Relaxed surfaces of PBH4 (Amm2)

Miller indices refer to the conventional cell with roughly a = 3.2 Å, b = 8.3 Å, c = 4.7 Å. A slab's termination, or an adsorbate's site, needn't be the most stable one. Unless it was free, the lattice is the bulk crystal's, which may come from another functional.

A (021) slab (8 B, 32 H and 8 P atoms), relaxed in r2SCAN+rVV10 with the first 23 atoms held:
48
Lattice="3.2343 0 0 0 12.2488 0 0 0 27.5248" pbc="T T F"
P 0 1.361 11.253
H 0 9.263 11.359
H 0 12.221 11.481
H 1.617 3.327 11.619
H 1.617 6.383 11.627
B 1.617 2.162 11.94
P 0 9.252 12.766
H 0 4.905 12.872
H 0 7.863 12.994
H 1.617 2.024 13.14
H 1.617 11.218 13.132
B 1.617 10.053 13.453
P 0 4.893 14.279
H 0 0.546 14.385
H 0 3.504 14.507
H 1.617 6.859 14.645
H 1.617 9.914 14.653
B 1.617 5.694 14.966
P 0 0.535 15.792
H 0 8.436 15.898
H 0 11.395 16.02
H 1.617 2.5 16.158
H 1.617 5.556 16.166
H 0 9.797 6.76
P 0 9.995 8.16
H 1.617 11.984 8.214
H 0 5.549 8.382
H 0 8.647 8.576
B 1.617 10.885 8.711
H 0 1.363 9.84
P 0 5.612 9.796
H 1.617 10.912 9.915
H 1.617 7.59 10.028
H 0 4.233 10.081
B 1.617 6.449 10.425
B 1.617 1.335 16.467
P 0 8.517 17.31
H 0 3.898 17.585
H 0 7.14 17.605
H 1.617 10.502 17.552
H 1.617 1.185 17.662
B 1.617 9.357 17.935
P 0 4.099 18.982
H 1.617 6.092 19.063
H 1.617 9.28 19.136
H 0 2.749 19.389
B 1.617 4.985 19.543
H 1.617 5.01 20.746

A (011) slab (5 B, 20 H and 5 P atoms), relaxed in r2SCAN+rVV10 with the first 14 atoms held:
30
Lattice="3.2343 0 0 0 4.6137 0 0 0 33.0326" pbc="T T F"
P 0 0.904 12.163
B 1.617 1.435 13.073
H 1.617 2.641 13.153
H 1.617 0.911 14.162
H 0 3.72 14.854
H 0 1.861 15.939
P 0 3.248 16.179
B 1.617 3.779 17.09
H 1.617 0.371 17.169
H 1.617 3.255 18.179
H 0 1.451 18.871
H 0 4.205 19.955
P 0 0.978 20.196
B 1.617 1.51 21.107
H 0 3.62 6.689
H 0 1.769 7.776
P 0 3.157 8.025
B 1.617 3.694 8.924
H 1.617 0.285 8.988
H 1.617 3.182 10.013
H 0 1.372 10.83
H 0 4.131 11.907
H 1.617 2.715 21.179
H 1.617 0.983 22.19
H 0 3.755 22.992
H 0 1.941 24.134
P 0 3.333 24.34
B 1.617 3.905 25.237
H 1.617 0.495 25.272
H 1.617 3.404 26.328
